Relaxed structures from a DFT study of BN(C(CH3)(NCH3))(CH3) adsorbed on Ru(10-15)

They can include metastable forms and reference structures, such as a clean host or a free molecule. Learned potentials proposed many of the starting structures, and made any amorphous part.

A slab (BC4H9N2Ru80), relaxed in rev-vdW-DF2 with the first 40 atoms held:
96
Lattice="12.5651 0 0 -1.1695 10.7792 0 0 0 25" pbc="T T F"
Ru 6.883 0.747 6
Ru 6.591 3.442 6
Ru 6.299 6.136 6
Ru 6.006 8.831 6
Ru 0.308 0.034 6.134
Ru 0.016 2.728 6.134
Ru -0.276 5.423 6.134
Ru -0.569 8.118 6.134
Ru 4.544 1.856 6.803
Ru 4.252 4.551 6.803
Ru 3.96 7.246 6.803
Ru 3.667 9.941 6.803
Ru 10.535 1.143 6.937
Ru 10.242 3.838 6.937
Ru 9.95 6.533 6.937
Ru 9.657 9.227 6.937
Ru 2.498 0.271 7.607
Ru 2.205 2.966 7.607
Ru 1.913 5.661 7.607
Ru 1.621 8.355 7.607
Ru 8.196 2.252 7.741
Ru 7.903 4.947 7.741
Ru 7.611 7.642 7.741
Ru 7.318 10.337 7.741
Ru 0.159 1.381 8.411
Ru -0.134 4.075 8.411
Ru -0.426 6.77 8.411
Ru -0.718 9.465 8.411
Ru 6.149 0.667 8.544
Ru 5.857 3.362 8.544
Ru 5.564 6.057 8.544
Ru 5.272 8.752 8.544
Ru 10.385 2.49 9.214
Ru 10.092 5.185 9.214
Ru 9.8 7.88 9.214
Ru 9.508 10.574 9.214
Ru 3.81 1.777 9.348
Ru 3.518 4.471 9.348
Ru 3.225 7.166 9.348
Ru 2.933 9.861 9.348
Ru 8.343 0.908 10.007
Ru 8.057 3.6 10.009
Ru 7.758 6.294 10.004
Ru 7.469 8.988 10.01
Ru 1.768 0.191 10.119
Ru 1.469 2.89 10.111
Ru 1.183 5.578 10.107
Ru 0.887 8.28 10.122
Ru 6.001 2.017 10.798
Ru 5.71 4.71 10.797
Ru 5.419 7.408 10.797
Ru 5.124 10.1 10.799
Ru 11.979 1.287 10.939
Ru 11.67 4 10.944
Ru 11.383 6.686 10.938
Ru 11.107 9.388 10.923
Ru 3.63 3.121 11.644
Ru 3.34 5.814 11.647
Ru 3.043 8.516 11.644
Ru 3.925 0.422 11.652
Ru 9.629 2.406 11.733
Ru 9.333 5.103 11.746
Ru 9.045 7.793 11.78
Ru 8.753 10.503 11.761
Ru 1.615 1.559 12.315
Ru 1.278 4.233 12.327
Ru 1.025 6.91 12.316
Ru 0.689 9.627 12.343
Ru 7.539 0.824 12.476
Ru 7.259 3.519 12.472
Ru 6.951 6.2 12.473
Ru 6.663 8.911 12.485
Ru 11.897 2.664 13.076
Ru 11.607 5.368 13.089
Ru 11.31 8.017 13.082
Ru 10.971 10.737 13.149
Ru 5.316 1.943 13.232
Ru 5.024 4.635 13.232
Ru 4.724 7.329 13.225
Ru 4.437 10.026 13.231
B 9.392 9.177 13.475
H 8.078 7.351 14.835
N 9.065 9.181 14.938
N 11.783 0.087 15.167
H 0.826 1.387 15.456
C 8.183 8.181 15.546
H 7.177 8.591 15.739
C 9.671 10.109 15.718
C -0.051 1.034 16.012
H 11.896 1.912 16.271
H 8.611 7.788 16.48
H 0.301 0.562 16.944
C 9.274 10.255 17.157
H 8.232 9.952 17.312
H 10.551 0.516 17.485
H 9.908 9.632 17.811

A slab (BC4H9N2Ru80), relaxed in rev-vdW-DF2 with the first 40 atoms held:
96
Lattice="12.5651 0 0 -1.1695 10.7792 0 0 0 25" pbc="T T F"
Ru 6.883 0.747 6
Ru 6.591 3.442 6
Ru 6.299 6.136 6
Ru 6.006 8.831 6
Ru 0.308 0.034 6.134
Ru 0.016 2.728 6.134
Ru -0.276 5.423 6.134
Ru -0.569 8.118 6.134
Ru 4.544 1.856 6.803
Ru 4.252 4.551 6.803
Ru 3.96 7.246 6.803
Ru 3.667 9.941 6.803
Ru 10.535 1.143 6.937
Ru 10.242 3.838 6.937
Ru 9.95 6.533 6.937
Ru 9.657 9.227 6.937
Ru 2.498 0.271 7.607
Ru 2.205 2.966 7.607
Ru 1.913 5.661 7.607
Ru 1.621 8.355 7.607
Ru 8.196 2.252 7.741
Ru 7.903 4.947 7.741
Ru 7.611 7.642 7.741
Ru 7.318 10.337 7.741
Ru 0.159 1.381 8.411
Ru -0.134 4.075 8.411
Ru -0.426 6.77 8.411
Ru -0.718 9.465 8.411
Ru 6.149 0.667 8.544
Ru 5.857 3.362 8.544
Ru 5.564 6.057 8.544
Ru 5.272 8.752 8.544
Ru 10.385 2.49 9.214
Ru 10.092 5.185 9.214
Ru 9.8 7.88 9.214
Ru 9.508 10.574 9.214
Ru 3.81 1.777 9.348
Ru 3.518 4.471 9.348
Ru 3.225 7.166 9.348
Ru 2.933 9.861 9.348
Ru 8.333 0.903 10.009
Ru 8.043 3.606 10.008
Ru 7.761 6.3 10.008
Ru 7.462 8.989 10.005
Ru 1.765 0.184 10.118
Ru 1.47 2.889 10.114
Ru 1.183 5.573 10.118
Ru 0.892 8.274 10.117
Ru 6.004 2.019 10.796
Ru 5.708 4.718 10.797
Ru 5.414 7.399 10.802
Ru 5.132 10.097 10.792
Ru 11.671 3.991 10.948
Ru 11.376 6.688 10.939
Ru 11.095 9.386 10.948
Ru 11.966 1.297 10.961
Ru 3.932 0.426 11.638
Ru 3.633 3.13 11.648
Ru 3.348 5.822 11.64
Ru 3.048 8.504 11.647
Ru 9.647 2.466 11.698
Ru 9.331 5.107 11.735
Ru 9.044 7.804 11.736
Ru 8.775 10.466 11.764
Ru 1.625 1.556 12.298
Ru 1.272 4.216 12.338
Ru 0.977 6.909 12.327
Ru 0.746 9.593 12.326
Ru 7.244 3.533 12.476
Ru 6.969 6.214 12.477
Ru 6.662 8.89 12.477
Ru 7.527 0.828 12.566
Ru 11.593 5.359 13.095
Ru 11.312 8.032 13.09
Ru 5.31 1.95 13.229
Ru 11.924 2.611 13.198
Ru 5.023 4.643 13.232
Ru 4.731 7.332 13.237
Ru 4.438 10.026 13.229
Ru 11.076 10.75 13.158
B 9.517 1.058 13.333
N 10.236 1.514 14.523
N -0.037 1.278 14.788
C 11.315 0.609 14.946
H 8.995 3.113 15.072
H 1.977 1.589 15.268
C 9.624 2.357 15.562
C 1.061 1.22 15.748
H 8.936 9.863 15.814
H 1.241 0.192 16.101
H 10.411 2.862 16.142
C 9.846 10.428 16.061
H 8.994 1.753 16.237
H 10.667 9.711 16.197
H 0.831 1.866 16.613
H 10.854 0.174 17.02

A slab (BC4H9N2Ru80), relaxed in rev-vdW-DF2 with the first 40 atoms held:
96
Lattice="12.5651 0 0 -1.1695 10.7792 0 0 0 25" pbc="T T F"
Ru 6.883 0.747 6
Ru 6.591 3.442 6
Ru 6.299 6.136 6
Ru 6.006 8.831 6
Ru 0.308 0.034 6.134
Ru 0.016 2.728 6.134
Ru -0.276 5.423 6.134
Ru -0.569 8.118 6.134
Ru 4.544 1.856 6.803
Ru 4.252 4.551 6.803
Ru 3.96 7.246 6.803
Ru 3.667 9.941 6.803
Ru 10.535 1.143 6.937
Ru 10.242 3.838 6.937
Ru 9.95 6.533 6.937
Ru 9.657 9.227 6.937
Ru 2.498 0.271 7.607
Ru 2.205 2.966 7.607
Ru 1.913 5.661 7.607
Ru 1.621 8.355 7.607
Ru 8.196 2.252 7.741
Ru 7.903 4.947 7.741
Ru 7.611 7.642 7.741
Ru 7.318 10.337 7.741
Ru 0.159 1.381 8.411
Ru -0.134 4.075 8.411
Ru -0.426 6.77 8.411
Ru -0.718 9.465 8.411
Ru 6.149 0.667 8.544
Ru 5.857 3.362 8.544
Ru 5.564 6.057 8.544
Ru 5.272 8.752 8.544
Ru 10.385 2.49 9.214
Ru 10.092 5.185 9.214
Ru 9.8 7.88 9.214
Ru 9.508 10.574 9.214
Ru 3.81 1.777 9.348
Ru 3.518 4.471 9.348
Ru 3.225 7.166 9.348
Ru 2.933 9.861 9.348
Ru 8.346 0.902 10.008
Ru 8.043 3.592 10.009
Ru 7.749 6.296 10.008
Ru 7.462 8.989 10.006
Ru 1.767 0.193 10.116
Ru 1.476 2.893 10.118
Ru 1.179 5.577 10.115
Ru 0.886 8.281 10.116
Ru 6 2.009 10.8
Ru 5.716 4.708 10.795
Ru 5.421 7.406 10.792
Ru 5.123 10.105 10.799
Ru 11.961 1.297 10.939
Ru 11.67 3.994 10.949
Ru 11.096 9.381 10.948
Ru 11.382 6.69 10.96
Ru 3.926 0.427 11.643
Ru 3.639 3.114 11.644
Ru 3.345 5.809 11.639
Ru 3.053 8.513 11.648
Ru 9.626 2.402 11.735
Ru 9.367 5.049 11.697
Ru 8.752 10.486 11.736
Ru 9.06 7.827 11.764
Ru 1.559 1.546 12.327
Ru 1.271 4.235 12.337
Ru 1.043 6.914 12.298
Ru 0.74 9.651 12.326
Ru 7.553 0.819 12.477
Ru 7.247 3.493 12.478
Ru 6.661 8.918 12.477
Ru 6.945 6.199 12.567
Ru 11.89 2.641 13.096
Ru 11.017 10.749 13.09
Ru 5.316 1.932 13.235
Ru 5.022 4.626 13.229
Ru 11.623 5.397 13.197
Ru 4.732 7.33 13.228
Ru 11.367 8.044 13.158
Ru 4.437 10.023 13.235
B 8.941 6.394 13.332
N 9.745 6.098 14.52
N -0.636 6.828 14.786
C 10.6 7.216 14.947
H 8.889 4.262 15.061
H 1.399 6.965 15.258
C 9.335 5.136 15.555
C 0.426 7.124 15.743
H 9.087 8.438 15.823
H 10.215 4.816 16.133
C 10.099 8.083 16.067
H 0.379 8.166 16.097
H 8.587 5.583 16.231
H 10.744 8.961 16.206
H 0.346 6.441 16.607
H 10.056 7.53 17.023

A slab (BC4H9N2Ru80), relaxed in rev-vdW-DF2 with the first 40 atoms held:
96
Lattice="12.5651 0 0 -1.1695 10.7792 0 0 0 25" pbc="T T F"
Ru 6.883 0.747 6
Ru 6.591 3.442 6
Ru 6.299 6.136 6
Ru 6.006 8.831 6
Ru 0.308 0.034 6.134
Ru 0.016 2.728 6.134
Ru -0.276 5.423 6.134
Ru -0.569 8.118 6.134
Ru 4.544 1.856 6.803
Ru 4.252 4.551 6.803
Ru 3.96 7.246 6.803
Ru 3.667 9.941 6.803
Ru 10.535 1.143 6.937
Ru 10.242 3.838 6.937
Ru 9.95 6.533 6.937
Ru 9.657 9.227 6.937
Ru 2.498 0.271 7.607
Ru 2.205 2.966 7.607
Ru 1.913 5.661 7.607
Ru 1.621 8.355 7.607
Ru 8.196 2.252 7.741
Ru 7.903 4.947 7.741
Ru 7.611 7.642 7.741
Ru 7.318 10.337 7.741
Ru 0.159 1.381 8.411
Ru -0.134 4.075 8.411
Ru -0.426 6.77 8.411
Ru -0.718 9.465 8.411
Ru 6.149 0.667 8.544
Ru 5.857 3.362 8.544
Ru 5.564 6.057 8.544
Ru 5.272 8.752 8.544
Ru 10.385 2.49 9.214
Ru 10.092 5.185 9.214
Ru 9.8 7.88 9.214
Ru 9.508 10.574 9.214
Ru 3.81 1.777 9.348
Ru 3.518 4.471 9.348
Ru 3.225 7.166 9.348
Ru 2.933 9.861 9.348
Ru 8.337 0.909 10.002
Ru 8.055 3.601 10.009
Ru 7.755 6.293 10.002
Ru 7.469 8.991 10.017
Ru 1.763 0.196 10.114
Ru 1.472 2.885 10.112
Ru 1.182 5.579 10.111
Ru 0.886 8.271 10.113
Ru 6 2.018 10.798
Ru 5.709 4.709 10.798
Ru 5.421 7.404 10.797
Ru 5.126 10.1 10.799
Ru 11.964 1.299 10.948
Ru 11.665 3.991 10.947
Ru 11.102 9.382 10.929
Ru 11.381 6.683 10.953
Ru 3.629 3.119 11.645
Ru 3.336 5.812 11.648
Ru 3.045 8.507 11.641
Ru 3.922 0.428 11.651
Ru 9.625 2.407 11.737
Ru 9.332 5.106 11.74
Ru 9.048 7.775 11.771
Ru 8.744 10.521 11.768
Ru 1.591 1.55 12.321
Ru 1.274 4.226 12.325
Ru 1.01 6.907 12.32
Ru 0.731 9.62 12.297
Ru 7.534 0.829 12.476
Ru 7.254 3.516 12.474
Ru 6.951 6.199 12.477
Ru 6.661 8.904 12.505
Ru 11.901 2.66 13.094
Ru 11.613 5.339 13.095
Ru 11.308 8.086 13.116
Ru 10.996 10.666 13.123
Ru 5.312 1.94 13.234
Ru 5.019 4.635 13.232
Ru 4.722 7.325 13.226
Ru 4.428 10.028 13.226
B 9.171 9.199 13.421
N 9.07 9.101 14.932
N 11.341 9.473 14.932
H 6.992 9.245 14.978
H 0.805 9.977 14.992
C 7.803 8.851 15.613
C 10.218 9.146 15.622
C 0.029 9.63 15.687
H 7.626 7.771 15.751
H 0.369 8.676 16.122
H -0.078 10.387 16.483
H 7.758 9.372 16.58
C 10.259 8.848 17.087
H 9.439 8.188 17.388
H 11.208 8.37 17.354
H 10.184 9.779 17.674
